Relaxed structures from a DFT study of these cases:
- RuO4 adsorbed on a full inhibitor layer of methanesulfonic acid (bound by MeSO3H → CH3SO3* + ½ H2; 5.4 per nm²) on bare Cu(111)
- the reaction [CH2O3S]H* + RuO4 → [CH2O3S]ORuO2(OH)* at a full inhibitor layer of methanesulfonic acid (bound by MeSO3H → CH3SO3* + ½ H2; 5.4 per nm²) on bare Cu(111)
- RuO4 adsorbed on a full inhibitor layer of methanesulfonic acid (bound by MeSO3H → CH3SO3* + ½ H2; 5.4 per nm²), less one molecule per cell, on bare Cu(111)
- the reaction RuO4 → RuO3* + O* at a full inhibitor layer of methanesulfonic acid (bound by MeSO3H → CH3SO3* + ½ H2; 5.4 per nm²), less one molecule per cell, on bare Cu(111)

They can include metastable forms and reference structures, such as a clean host or a free molecule. Learned potentials proposed many of the starting structures, and made any amorphous part.

A slab (C8Cu108H24O28RuS8), relaxed in r2SCAN+rVV10 with the first 54 atoms held:
177
Lattice="13.0813 0 0 -6.5407 11.3288 0 0 0 27.5" pbc="T T F"
Cu 2.907 0 6
Cu 7.267 0 6
Cu 11.628 0 6
Cu 0.727 1.259 6
Cu 5.087 1.259 6
Cu 9.448 1.259 6
Cu -1.454 2.518 6
Cu 2.907 2.518 6
Cu 7.267 2.518 6
Cu 0.727 3.776 6
Cu 5.087 3.776 6
Cu 9.448 3.776 6
Cu -1.454 5.035 6
Cu 2.907 5.035 6
Cu 7.267 5.035 6
Cu -3.634 6.294 6
Cu 0.727 6.294 6
Cu 5.087 6.294 6
Cu -1.454 7.553 6
Cu 2.907 7.553 6
Cu 7.267 7.553 6
Cu -3.634 8.811 6
Cu 0.727 8.811 6
Cu 5.087 8.811 6
Cu -5.814 10.07 6
Cu -1.453 10.07 6
Cu 2.907 10.07 6
Cu 1.454 0 8.055
Cu 5.814 0 8.055
Cu 10.174 0 8.055
Cu -0.727 1.259 8.055
Cu 3.634 1.259 8.055
Cu 7.994 1.259 8.055
Cu 1.454 2.518 8.055
Cu 5.814 2.518 8.055
Cu 10.174 2.518 8.055
Cu -0.727 3.776 8.055
Cu 3.634 3.776 8.055
Cu 7.994 3.776 8.055
Cu -2.907 5.035 8.055
Cu 1.454 5.035 8.055
Cu 5.814 5.035 8.055
Cu -0.727 6.294 8.055
Cu 3.634 6.294 8.055
Cu 7.994 6.294 8.055
Cu -2.907 7.553 8.055
Cu 1.454 7.553 8.055
Cu 5.814 7.553 8.055
Cu -5.087 8.811 8.055
Cu -0.727 8.811 8.055
Cu 3.634 8.811 8.055
Cu -2.907 10.07 8.055
Cu 1.454 10.07 8.055
Cu 5.814 10.07 8.055
Cu 10.891 1.245 10.126
Cu 2.171 1.264 10.1
Cu 6.528 1.256 10.125
Cu -0.003 2.498 10.135
Cu 4.346 2.518 10.127
Cu 8.71 2.492 10.104
Cu 10.891 3.748 10.118
Cu 2.169 3.769 10.11
Cu 6.532 3.757 10.131
Cu -0.011 5.002 10.127
Cu 4.344 5.022 10.133
Cu 8.717 5.002 10.101
Cu -2.172 6.278 10.093
Cu 2.173 6.27 10.128
Cu 6.527 6.265 10.096
Cu -0.01 7.523 10.091
Cu 4.339 7.529 10.093
Cu 8.717 7.529 10.07
Cu -2.196 8.8 10.108
Cu 2.179 8.795 10.089
Cu 6.53 8.8 10.085
Cu -4.385 10.042 10.104
Cu -0.015 10.067 10.094
Cu 4.339 10.066 10.095
Cu -2.173 11.322 10.085
Cu 2.172 11.318 10.126
Cu 6.534 11.309 10.131
Cu -3.647 11.292 12.047
Cu 5.032 1.28 12.136
Cu -1.439 2.503 12.149
Cu 9.443 3.759 12.146
Cu -1.502 4.99 12.132
Cu 7.319 5.035 12.132
Cu 0.721 6.273 12.124
Cu 5.072 6.327 12.128
Cu 9.45 6.272 12.068
Cu 2.886 7.53 12.135
Cu 7.256 7.521 12.059
Cu -1.471 7.561 12.112
Cu -3.66 8.79 12.123
Cu 0.702 8.793 12.052
Cu 5.076 8.794 12.057
Cu -1.499 10.041 12.122
Cu 2.883 10.042 12.137
Cu 0.712 11.303 12.119
Cu 5.053 11.277 12.127
Cu 0.778 1.197 12.155
Cu 9.444 1.237 12.168
Cu 2.894 2.482 12.16
Cu 7.257 2.497 12.166
Cu 0.72 3.749 12.176
Cu 5.1 3.772 12.159
Cu 2.912 5.012 12.181
Cu 7.246 10.023 12.188
O 8.778 2.521 13.746
O 2.23 3.741 13.756
O -4.164 7.941 13.926
O 7.095 0.055 14.106
O 0.554 6.137 14.115
O 5.306 6.455 14.146
O -1.408 7.57 14.135
O 2.851 7.564 14.082
O 6.936 9.316 14.135
O 2.829 9.979 14.083
O -1.533 10.128 14.144
O 5.094 11.325 14.132
O 0.741 1.074 14.208
O 4.952 1.217 14.185
O -1.297 2.418 14.169
O 5.179 4.018 14.157
O 7.344 5.139 14.177
O -1.677 5.159 14.162
S 5.71 0.016 14.599
S 12.399 1.155 14.623
S 5.931 5.204 14.62
S -0.83 6.295 14.588
S 8.007 8.628 14.902
S 2.599 8.77 14.909
H -3.873 10.654 14.949
S 8.651 2.382 15.297
S 2.125 3.915 15.312
H 2.595 1.636 15.623
H 9.11 4.677 15.578
O 1.322 8.76 15.579
H 4.838 8.786 15.603
O 9.308 1.181 15.736
O 7.265 2.547 15.667
H 4.07 2.652 15.713
O 0.747 3.742 15.706
H 10.582 3.661 15.698
O 2.783 5.129 15.713
C -4.127 9.889 15.681
O 7.527 7.751 15.93
C 3.025 2.563 15.993
C 9.534 3.754 15.967
C 3.879 8.784 16.118
H -3.228 9.424 16.079
C -0.799 6.347 16.335
C -0.753 11.271 16.34
C 12.346 1.099 16.366
C 5.869 5.203 16.365
H -4.744 10.288 16.484
H 11.295 1.166 16.642
H 4.81 5.249 16.619
H -0.154 7.185 16.597
H -0.212 10.354 16.572
H 12.762 0.141 16.674
H 6.339 0.82 16.668
H -0.149 1.934 16.743
H 6.328 4.274 16.693
H -0.381 5.403 16.679
H 6.412 6.081 16.704
H -1.822 6.498 16.676
H 3.763 7.887 16.724
H 3.748 9.686 16.715
H -1.765 11.265 16.739
H 9.39 3.681 17.045
H 2.882 2.647 17.071
O 3.322 0.248 18.401
O -5.801 10.603 18.587
O 1.226 1.989 18.873
Ru 1.828 0.433 19.204
O 2.025 0.221 20.87

A slab (C8Cu108H24O28RuS8), relaxed in r2SCAN+rVV10 with the first 54 atoms held:
177
Lattice="13.0813 0 0 -6.5407 11.3288 0 0 0 27.5" pbc="T T F"
Cu 2.907 0 6
Cu 7.267 0 6
Cu 11.628 0 6
Cu 0.727 1.259 6
Cu 5.087 1.259 6
Cu 9.448 1.259 6
Cu -1.454 2.518 6
Cu 2.907 2.518 6
Cu 7.267 2.518 6
Cu 0.727 3.776 6
Cu 5.087 3.776 6
Cu 9.448 3.776 6
Cu -1.454 5.035 6
Cu 2.907 5.035 6
Cu 7.267 5.035 6
Cu -3.634 6.294 6
Cu 0.727 6.294 6
Cu 5.087 6.294 6
Cu -1.454 7.553 6
Cu 2.907 7.553 6
Cu 7.267 7.553 6
Cu -3.634 8.811 6
Cu 0.727 8.811 6
Cu 5.087 8.811 6
Cu -5.814 10.07 6
Cu -1.453 10.07 6
Cu 2.907 10.07 6
Cu 1.454 0 8.055
Cu 5.814 0 8.055
Cu 10.174 0 8.055
Cu -0.727 1.259 8.055
Cu 3.634 1.259 8.055
Cu 7.994 1.259 8.055
Cu 1.454 2.518 8.055
Cu 5.814 2.518 8.055
Cu 10.174 2.518 8.055
Cu -0.727 3.776 8.055
Cu 3.634 3.776 8.055
Cu 7.994 3.776 8.055
Cu -2.907 5.035 8.055
Cu 1.454 5.035 8.055
Cu 5.814 5.035 8.055
Cu -0.727 6.294 8.055
Cu 3.634 6.294 8.055
Cu 7.994 6.294 8.055
Cu -2.907 7.553 8.055
Cu 1.454 7.553 8.055
Cu 5.814 7.553 8.055
Cu -5.087 8.811 8.055
Cu -0.727 8.811 8.055
Cu 3.634 8.811 8.055
Cu -2.907 10.07 8.055
Cu 1.454 10.07 8.055
Cu 5.814 10.07 8.055
Cu 10.886 1.234 10.131
Cu 2.17 1.263 10.1
Cu 6.529 1.252 10.126
Cu -0.013 2.502 10.131
Cu 4.346 2.519 10.121
Cu 8.707 2.486 10.107
Cu 10.885 3.737 10.119
Cu 2.166 3.771 10.106
Cu 6.528 3.755 10.132
Cu -0.013 5.003 10.125
Cu 4.347 5.024 10.135
Cu 8.711 4.995 10.098
Cu -2.176 6.266 10.084
Cu 2.169 6.27 10.131
Cu 6.537 6.277 10.127
Cu -0.013 7.52 10.093
Cu 4.339 7.524 10.095
Cu 8.706 7.534 10.089
Cu -2.191 8.793 10.092
Cu 2.179 8.789 10.091
Cu 6.546 8.785 10.112
Cu -4.372 10.065 10.065
Cu -0.01 10.063 10.092
Cu 4.338 10.054 10.091
Cu -2.174 11.318 10.086
Cu 2.171 11.314 10.13
Cu 6.531 11.313 10.111
Cu 2.915 0.002 12.053
Cu 0.769 1.228 12.132
Cu 5.038 1.282 12.128
Cu 9.437 3.748 12.149
Cu -1.509 4.967 12.122
Cu 7.316 5.012 12.129
Cu 0.703 6.281 12.128
Cu 5.074 6.321 12.131
Cu 9.444 6.274 12.057
Cu 2.887 7.527 12.141
Cu -1.503 7.551 12.105
Cu -3.65 8.811 12.071
Cu 0.697 8.785 12.057
Cu 5.097 8.784 12.063
Cu -1.484 10.029 12.105
Cu 2.886 10.036 12.132
Cu 7.261 10.047 12.121
Cu 5.07 11.249 12.116
Cu 0.709 11.296 12.13
Cu 9.446 1.223 12.176
Cu 2.893 2.504 12.151
Cu 7.254 2.486 12.17
Cu 11.63 2.48 12.164
Cu 0.71 3.758 12.171
Cu 5.085 3.764 12.165
Cu 2.902 5.02 12.18
Cu 7.281 7.527 12.194
O 8.749 2.465 13.762
O 2.19 3.762 13.767
O -4.582 9.882 13.841
O 7.038 0.039 14.123
O 0.493 6.197 14.123
O 5.305 6.4 14.135
O -1.594 7.459 14.133
O 2.847 7.566 14.093
O 2.817 9.983 14.075
O -1.577 10.087 14.135
O 5.243 11.167 14.115
O 0.76 1.14 14.17
O 4.887 1.18 14.172
O 11.686 2.27 14.187
O 5.085 3.973 14.197
O -1.65 5.04 14.169
O 7.291 4.976 14.155
O 8.035 7.541 14.167
S 12.43 1.068 14.613
S 5.894 5.134 14.614
S -0.898 6.237 14.59
S -0.894 11.314 14.591
S -5.008 8.849 14.86
S 2.488 8.777 14.876
S 8.633 2.314 15.312
S 2.078 3.901 15.32
O 1.132 8.766 15.376
H -2.77 8.594 15.51
O 6.862 9.204 15.546
H 2.54 1.605 15.563
H 9.103 4.607 15.572
O 9.295 1.114 15.746
O 7.251 2.483 15.702
H 4.009 2.622 15.726
H 10.569 3.584 15.717
O 0.695 3.735 15.706
O 2.743 5.097 15.762
H 4.618 8.829 15.845
C 2.958 2.52 15.978
C 9.521 3.688 15.977
C -3.705 8.773 16.032
C 3.6 8.81 16.231
C -0.86 6.306 16.337
C -0.852 11.25 16.339
C 12.414 0.982 16.357
C 5.897 5.23 16.359
H 12.976 0.09 16.632
H 6.455 6.126 16.635
H -0.297 7.204 16.589
H -3.708 9.723 16.562
H -0.305 10.342 16.592
H 6.218 0.81 16.674
H 11.369 0.9 16.651
H -0.2 1.892 16.726
H 6.368 4.323 16.733
H 4.853 5.308 16.658
H -0.348 5.408 16.677
H -1.887 6.353 16.695
H -3.964 7.972 16.725
H -1.877 11.225 16.703
H 3.419 7.917 16.827
H 3.389 9.713 16.801
H 2.795 2.569 17.055
H 9.367 3.627 17.055
O 7.372 7.743 18.329
O -5.049 10.452 18.321
O 5.373 9.685 18.502
Ru 6.961 9.28 18.945
O 7.086 9.252 20.633

A slab (C8Cu108H24O24S8), relaxed in r2SCAN+rVV10 with the first 54 atoms held:
172
Lattice="13.0813 0 0 -6.5407 11.3288 0 0 0 25" pbc="T T F"
Cu 2.907 0 6
Cu 7.267 0 6
Cu 11.628 0 6
Cu 0.727 1.259 6
Cu 5.087 1.259 6
Cu 9.448 1.259 6
Cu -1.454 2.518 6
Cu 2.907 2.518 6
Cu 7.267 2.518 6
Cu 0.727 3.776 6
Cu 5.087 3.776 6
Cu 9.448 3.776 6
Cu -1.454 5.035 6
Cu 2.907 5.035 6
Cu 7.267 5.035 6
Cu -3.634 6.294 6
Cu 0.727 6.294 6
Cu 5.087 6.294 6
Cu -1.454 7.553 6
Cu 2.907 7.553 6
Cu 7.267 7.553 6
Cu -3.634 8.811 6
Cu 0.727 8.811 6
Cu 5.087 8.811 6
Cu -5.814 10.07 6
Cu -1.453 10.07 6
Cu 2.907 10.07 6
Cu 1.454 0 8.056
Cu 5.814 0 8.056
Cu 10.174 0 8.056
Cu -0.727 1.259 8.056
Cu 3.634 1.259 8.056
Cu 7.994 1.259 8.056
Cu 1.454 2.518 8.056
Cu 5.814 2.518 8.056
Cu 10.174 2.518 8.056
Cu -0.727 3.776 8.056
Cu 3.634 3.776 8.056
Cu 7.994 3.776 8.056
Cu -2.907 5.035 8.056
Cu 1.454 5.035 8.056
Cu 5.814 5.035 8.056
Cu -0.727 6.294 8.056
Cu 3.634 6.294 8.056
Cu 7.994 6.294 8.056
Cu -2.907 7.553 8.056
Cu 1.454 7.553 8.056
Cu 5.814 7.553 8.056
Cu -5.087 8.811 8.056
Cu -0.727 8.811 8.056
Cu 3.634 8.811 8.056
Cu -2.907 10.07 8.056
Cu 1.454 10.07 8.056
Cu 5.814 10.07 8.056
Cu 10.887 1.234 10.131
Cu 2.168 1.264 10.096
Cu 6.529 1.251 10.125
Cu -0.013 2.502 10.131
Cu 4.346 2.518 10.119
Cu 8.707 2.486 10.105
Cu 10.886 3.738 10.118
Cu 2.166 3.772 10.104
Cu 6.528 3.756 10.13
Cu -0.013 5.005 10.125
Cu 4.347 5.024 10.133
Cu 8.71 4.995 10.096
Cu -2.175 6.266 10.084
Cu 2.168 6.273 10.132
Cu 6.537 6.278 10.128
Cu -0.015 7.521 10.093
Cu 4.338 7.525 10.095
Cu 8.705 7.534 10.09
Cu -2.191 8.794 10.094
Cu 2.181 8.79 10.094
Cu 6.547 8.786 10.113
Cu -4.372 10.065 10.066
Cu -0.011 10.064 10.092
Cu 4.337 10.055 10.092
Cu -2.173 11.318 10.085
Cu 2.171 11.312 10.131
Cu 6.532 11.312 10.113
Cu 2.913 0.003 12.045
Cu 0.771 1.229 12.131
Cu 5.038 1.281 12.131
Cu 2.891 2.507 12.144
Cu 9.435 3.745 12.143
Cu -1.509 4.969 12.126
Cu 7.316 5.012 12.128
Cu 0.7 6.282 12.131
Cu 5.074 6.321 12.131
Cu 9.443 6.273 12.054
Cu 2.887 7.529 12.148
Cu -1.507 7.552 12.111
Cu -3.654 8.811 12.072
Cu 0.694 8.785 12.052
Cu 5.1 8.784 12.06
Cu -1.489 10.029 12.11
Cu 2.887 10.036 12.144
Cu 7.267 10.044 12.127
Cu 5.072 11.25 12.119
Cu 0.709 11.295 12.13
Cu 9.444 1.225 12.171
Cu 7.255 2.486 12.162
Cu 11.629 2.481 12.162
Cu 0.711 3.759 12.165
Cu 5.083 3.762 12.158
Cu 2.9 5.02 12.172
Cu 7.285 7.529 12.202
O 8.745 2.441 13.803
O 2.18 3.788 13.807
O -4.625 9.895 13.912
O 7.047 0.025 14.131
O 0.491 6.217 14.135
O 5.296 6.39 14.146
O 2.835 7.565 14.11
O 2.821 9.982 14.101
O 5.256 11.166 14.126
O 0.764 1.156 14.184
O 4.903 1.18 14.189
O 11.681 2.271 14.197
O 5.081 3.961 14.2
O -1.641 5.037 14.183
O 7.287 4.969 14.163
O -1.611 7.459 14.154
O 8.01 7.546 14.237
O -1.578 10.086 14.153
S 12.433 1.074 14.615
S 5.888 5.122 14.611
S -0.901 6.242 14.599
S -0.884 11.309 14.598
S 2.509 8.775 14.903
S -5.028 8.855 14.917
S 8.636 2.311 15.342
S 2.08 3.91 15.348
O 1.177 8.771 15.463
H 2.551 1.612 15.557
H 9.107 4.608 15.564
H -2.772 8.618 15.56
H 4.018 2.626 15.72
H 10.573 3.591 15.72
O 6.862 9.194 15.653
O 9.298 1.12 15.807
O 7.257 2.484 15.751
O 0.703 3.735 15.76
O 2.745 5.099 15.816
H 4.672 8.8 15.807
C 2.97 2.521 15.983
C 9.526 3.696 15.985
C -3.708 8.787 16.085
C 3.667 8.788 16.225
C -0.853 6.307 16.348
C -0.827 11.245 16.347
C 12.41 0.988 16.362
C 5.889 5.211 16.36
H 12.93 0.07 16.63
H 11.359 0.95 16.646
H 6.442 6.111 16.625
H -0.295 7.21 16.597
H -3.706 9.74 16.612
H -0.285 10.332 16.594
H 6.253 0.802 16.675
H -0.173 1.882 16.73
H 6.368 4.306 16.728
H 4.844 5.282 16.658
H -0.33 5.413 16.68
H -1.878 6.343 16.711
H -1.85 11.229 16.717
H 3.492 7.887 16.812
H -3.942 7.979 16.777
H 3.476 9.689 16.807
H 2.821 2.557 17.063
H 9.379 3.655 17.064

A slab (C8Cu108H24O28RuS8), relaxed in r2SCAN+rVV10 with the first 54 atoms held:
177
Lattice="13.0813 0 0 -6.5407 11.3288 0 0 0 27.5" pbc="T T F"
Cu 2.907 0 6
Cu 7.267 0 6
Cu 11.628 0 6
Cu 0.727 1.259 6
Cu 5.087 1.259 6
Cu 9.448 1.259 6
Cu -1.454 2.518 6
Cu 2.907 2.518 6
Cu 7.267 2.518 6
Cu 0.727 3.776 6
Cu 5.087 3.776 6
Cu 9.448 3.776 6
Cu -1.454 5.035 6
Cu 2.907 5.035 6
Cu 7.267 5.035 6
Cu -3.634 6.294 6
Cu 0.727 6.294 6
Cu 5.087 6.294 6
Cu -1.454 7.553 6
Cu 2.907 7.553 6
Cu 7.267 7.553 6
Cu -3.634 8.811 6
Cu 0.727 8.811 6
Cu 5.087 8.811 6
Cu -5.814 10.07 6
Cu -1.453 10.07 6
Cu 2.907 10.07 6
Cu 1.454 0 8.055
Cu 5.814 0 8.055
Cu 10.174 0 8.055
Cu -0.727 1.259 8.055
Cu 3.634 1.259 8.055
Cu 7.994 1.259 8.055
Cu 1.454 2.518 8.055
Cu 5.814 2.518 8.055
Cu 10.174 2.518 8.055
Cu -0.727 3.776 8.055
Cu 3.634 3.776 8.055
Cu 7.994 3.776 8.055
Cu -2.907 5.035 8.055
Cu 1.454 5.035 8.055
Cu 5.814 5.035 8.055
Cu -0.727 6.294 8.055
Cu 3.634 6.294 8.055
Cu 7.994 6.294 8.055
Cu -2.907 7.553 8.055
Cu 1.454 7.553 8.055
Cu 5.814 7.553 8.055
Cu -5.087 8.811 8.055
Cu -0.727 8.811 8.055
Cu 3.634 8.811 8.055
Cu -2.907 10.07 8.055
Cu 1.454 10.07 8.055
Cu 5.814 10.07 8.055
Cu -2.135 6.273 10.015
Cu 8.694 7.574 10.017
Cu 2.166 1.246 10.148
Cu 6.526 1.238 10.133
Cu 10.871 1.241 10.13
Cu -0.01 2.504 10.111
Cu 4.342 2.496 10.117
Cu 2.179 3.757 10.107
Cu 10.877 3.766 10.094
Cu 0.008 4.998 10.116
Cu 4.35 5.02 10.137
Cu 8.68 4.98 10.054
Cu 2.185 6.263 10.134
Cu 6.52 6.258 10.116
Cu 0.034 7.542 10.108
Cu 4.355 7.526 10.131
Cu -2.193 8.811 10.055
Cu 2.173 8.783 10.145
Cu 6.516 8.813 10.089
Cu 0.005 10.036 10.123
Cu -4.377 10.091 10.117
Cu 4.344 10.064 10.111
Cu -2.208 11.323 10.127
Cu 2.172 11.319 10.121
Cu 6.517 11.321 10.139
Cu 8.71 2.496 10.154
Cu 6.528 3.741 10.154
Cu -3.598 6.288 11.842
Cu -1.413 7.549 12.023
Cu 11.604 2.539 12.08
Cu 5.066 3.734 12.133
Cu -1.408 5.018 12.127
Cu 0.717 6.253 12.14
Cu 7.226 7.595 12.057
Cu 5.093 8.795 12.093
Cu -3.67 8.855 12.069
Cu -1.492 10.047 12.063
Cu 2.872 10.055 12.109
Cu 0.725 11.286 12.116
Cu 0.718 1.247 12.155
Cu 9.437 1.243 12.218
Cu 5.057 1.274 12.155
Cu 2.892 2.495 12.163
Cu 7.272 2.483 12.226
Cu 0.721 3.742 12.163
Cu 9.446 3.765 12.189
Cu 2.902 4.999 12.189
Cu 7.296 4.973 12.197
Cu 5.082 6.269 12.192
Cu 2.878 7.473 12.17
Cu 7.246 10.061 12.158
Cu 5.057 11.31 12.17
Cu 2.869 0.015 12.257
Cu 0.701 8.751 12.275
O 8.125 6.491 13.301
O -2.723 7.816 13.41
O -2.801 5.011 13.503
O 2.145 3.744 13.778
O 8.65 2.119 13.929
O -5.259 9.244 13.998
O -1.605 10.096 14.038
O 11.508 2.667 14.081
O 4.87 3.778 14.15
O 0.301 5.921 14.076
O 5.075 8.807 14.087
O 2.905 9.941 14.084
O 0.601 11.093 14.107
O 11.598 0.237 14.184
O 5.157 1.17 14.199
O 0.557 1.541 14.155
O 5.456 6.129 14.206
O 3.001 7.527 14.231
O 7.184 4.388 14.259
O -3.955 11.235 14.316
O 0.203 8.298 14.429
Ru -3.48 6.481 14.474
S -0.842 1.492 14.611
S 3.683 8.791 14.564
S -0.79 11.203 14.563
S 5.827 4.777 14.659
S -0.107 6.993 15.016
S -4.748 10.206 15.018
S 2.116 3.908 15.325
S 8.553 1.977 15.456
O -1.486 6.794 15.496
H 3.895 2.373 15.589
H 10.31 3.578 15.634
H -2.807 8.948 15.58
O 2.91 5.056 15.691
H 2.286 1.612 15.753
O 0.761 3.896 15.816
O 9.245 0.795 15.915
O 7.179 2.094 15.899
O -5.78 10.694 15.897
C 2.894 2.476 15.996
H 8.705 4.23 16.045
C 9.372 3.384 16.143
O 9.016 6.442 16.055
C -3.66 9.359 16.11
H 1.868 6.925 16.262
C 3.787 8.961 16.305
C -0.775 10.999 16.312
C 12.15 1.601 16.361
C 5.814 4.807 16.411
C 0.815 6.893 16.511
H 4.426 9.825 16.479
H -0.817 9.928 16.492
H 11.168 1.214 16.625
H -0.807 2.647 16.616
H -4.237 8.585 16.606
H 6.677 0.123 16.686
H 4.894 0.179 16.717
H 6.107 3.813 16.741
H 4.812 5.082 16.727
H 6.56 5.549 16.699
H 4.229 8.051 16.705
H 2.787 9.14 16.691
H -0.132 0.993 16.766
H -3.352 10.108 16.837
H 0.569 5.951 16.991
H 2.913 2.658 17.072
H 0.494 7.744 17.111
H 9.529 3.15 17.196

A slab (C8Cu108H24O28RuS8), relaxed in r2SCAN+rVV10 with the first 54 atoms held:
177
Lattice="13.0813 0 0 -6.5407 11.3288 0 0 0 27.5" pbc="T T F"
Cu 2.907 0 6
Cu 7.267 0 6
Cu 11.628 0 6
Cu 0.727 1.259 6
Cu 5.087 1.259 6
Cu 9.448 1.259 6
Cu -1.454 2.518 6
Cu 2.907 2.518 6
Cu 7.267 2.518 6
Cu 0.727 3.776 6
Cu 5.087 3.776 6
Cu 9.448 3.776 6
Cu -1.454 5.035 6
Cu 2.907 5.035 6
Cu 7.267 5.035 6
Cu -3.634 6.294 6
Cu 0.727 6.294 6
Cu 5.087 6.294 6
Cu -1.454 7.553 6
Cu 2.907 7.553 6
Cu 7.267 7.553 6
Cu -3.634 8.811 6
Cu 0.727 8.811 6
Cu 5.087 8.811 6
Cu -5.814 10.07 6
Cu -1.453 10.07 6
Cu 2.907 10.07 6
Cu 1.454 0 8.055
Cu 5.814 0 8.055
Cu 10.174 0 8.055
Cu -0.727 1.259 8.055
Cu 3.634 1.259 8.055
Cu 7.994 1.259 8.055
Cu 1.454 2.518 8.055
Cu 5.814 2.518 8.055
Cu 10.174 2.518 8.055
Cu -0.727 3.776 8.055
Cu 3.634 3.776 8.055
Cu 7.994 3.776 8.055
Cu -2.907 5.035 8.055
Cu 1.454 5.035 8.055
Cu 5.814 5.035 8.055
Cu -0.727 6.294 8.055
Cu 3.634 6.294 8.055
Cu 7.994 6.294 8.055
Cu -2.907 7.553 8.055
Cu 1.454 7.553 8.055
Cu 5.814 7.553 8.055
Cu -5.087 8.811 8.055
Cu -0.727 8.811 8.055
Cu 3.634 8.811 8.055
Cu -2.907 10.07 8.055
Cu 1.454 10.07 8.055
Cu 5.814 10.07 8.055
Cu 10.891 1.244 10.129
Cu 2.17 1.261 10.1
Cu 6.527 1.254 10.125
Cu -0.003 2.497 10.137
Cu 4.346 2.516 10.128
Cu 8.709 2.489 10.105
Cu 10.891 3.746 10.119
Cu 2.168 3.767 10.11
Cu 6.53 3.755 10.131
Cu -0.011 5.002 10.13
Cu 4.342 5.021 10.135
Cu 8.714 4.997 10.099
Cu -2.171 6.274 10.086
Cu 2.169 6.268 10.13
Cu 6.524 6.259 10.093
Cu -0.009 7.521 10.091
Cu 4.337 7.527 10.092
Cu 8.719 7.527 10.067
Cu -2.196 8.801 10.107
Cu 2.178 8.795 10.091
Cu 6.529 8.797 10.079
Cu -4.384 10.04 10.102
Cu -0.017 10.065 10.096
Cu 4.338 10.066 10.096
Cu -2.173 11.322 10.088
Cu 2.173 11.317 10.127
Cu 6.531 11.31 10.129
Cu 7.259 7.515 12.046
Cu -3.647 11.287 12.05
Cu 5.031 1.279 12.141
Cu 9.443 3.756 12.147
Cu -1.501 4.987 12.131
Cu 7.318 5.031 12.133
Cu 0.717 6.273 12.137
Cu 5.073 6.329 12.132
Cu 9.45 6.265 12.057
Cu 2.885 7.528 12.133
Cu -1.478 7.562 12.097
Cu -3.666 8.778 12.127
Cu 0.7 8.793 12.053
Cu 5.079 8.794 12.051
Cu -1.502 10.042 12.132
Cu 2.885 10.041 12.141
Cu 0.715 11.303 12.118
Cu 5.056 11.278 12.133
Cu 0.779 1.196 12.159
Cu 9.446 1.237 12.17
Cu -1.437 2.502 12.155
Cu 2.893 2.482 12.157
Cu 7.258 2.496 12.163
Cu 0.721 3.749 12.178
Cu 5.097 3.773 12.161
Cu 2.909 5.01 12.181
Cu 7.25 10.02 12.168
O 8.804 2.529 13.759
O 2.207 3.762 13.78
O -4.237 7.893 13.995
O 11.629 0.014 14.148
O 7.126 0.066 14.108
O 0.521 6.155 14.134
O 2.832 7.548 14.081
O -1.449 7.579 14.104
O 6.938 9.395 14.15
O 2.854 9.964 14.092
O 0.749 1.069 14.228
O 4.984 1.23 14.194
O -1.275 2.433 14.191
O 5.173 4.028 14.161
O 7.344 5.142 14.186
O -1.704 5.167 14.156
O 5.312 6.465 14.16
O -1.502 10.142 14.158
S 5.744 0.029 14.608
S 12.407 1.163 14.635
S 5.931 5.208 14.626
S -0.871 6.314 14.584
S 7.963 8.655 14.915
S 2.58 8.755 14.905
H -3.625 10.474 14.887
S 8.672 2.4 15.307
S 2.122 3.928 15.331
O 1.29 8.766 15.549
H 2.605 1.644 15.58
H 9.13 4.697 15.577
H 4.802 8.73 15.645
O 7.284 2.563 15.672
H 4.074 2.662 15.692
H 10.598 3.682 15.727
O 2.79 5.134 15.741
C -4.109 9.922 15.702
O 9.328 1.202 15.761
O 0.753 3.754 15.757
C 3.032 2.561 15.979
C 9.547 3.777 15.979
O 7.422 7.852 15.991
C 3.833 8.74 16.142
H -4.811 10.579 16.224
C -0.874 6.39 16.329
C 12.359 1.103 16.385
C 5.872 5.194 16.373
C -0.708 11.301 16.351
O -3.13 9.357 16.508
H 4.816 5.256 16.631
H -0.249 7.243 16.592
H -0.214 10.361 16.593
H 12.771 0.142 16.692
H 6.424 0.831 16.661
H 11.309 1.176 16.664
H 6.318 4.255 16.69
H -0.448 5.458 16.695
H 6.432 6.057 16.721
H -1.903 6.536 16.655
H 3.69 7.84 16.737
H 3.703 9.639 16.743
H 4.823 0.005 16.752
H -0.132 1.939 16.754
H 2.905 2.613 17.06
H 9.386 3.714 17.056
H 7.602 8.809 17.534
O -5.168 9.174 18.387
Ru -3.287 9.183 18.402
O -2.763 7.656 18.88
O -2.724 10.664 18.984
